Relaxed surfaces of AlPO4 (Cmmm)

Miller indices refer to the conventional cell with roughly a = 5.9 Å, b = 5.7 Å, c = 2.7 Å. A slab's termination, or an adsorbate's site, needn't be the most stable one. Unless it was free, the lattice is the bulk crystal's, which may come from another functional.

A (100) slab (5 Al, 20 O and 5 P atoms), relaxed in r2SCAN:
30
Lattice="2.6841 0 0 0 5.782 0 0 0 28.5952" pbc="T T F"
O 0 0 6.913
P 1.342 0 7.94
O 1.342 1.709 7.979
O 1.342 4.073 7.979
Al 0 2.891 8.237
O 0 0 9.171
O 0 2.891 10.086
Al 0 0 11.116
O 1.342 1.235 11.189
P 1.342 2.891 11.224
O 1.342 4.547 11.189
O 0 2.891 12.326
O 0 0 13.168
P 1.342 0 14.298
O 1.342 1.67 14.298
Al 0 2.891 14.298
O 1.342 4.112 14.298
O 0 0 15.427
O 0 2.891 16.269
O 1.342 1.235 17.406
P 1.342 2.891 17.371
O 1.342 4.547 17.406
Al 0 0 17.479
O 0 2.891 18.509
O 0 0 19.425
Al 0 2.891 20.358
O 1.342 1.709 20.617
O 1.342 4.073 20.617
P 1.342 0 20.655
O 0 0 21.683
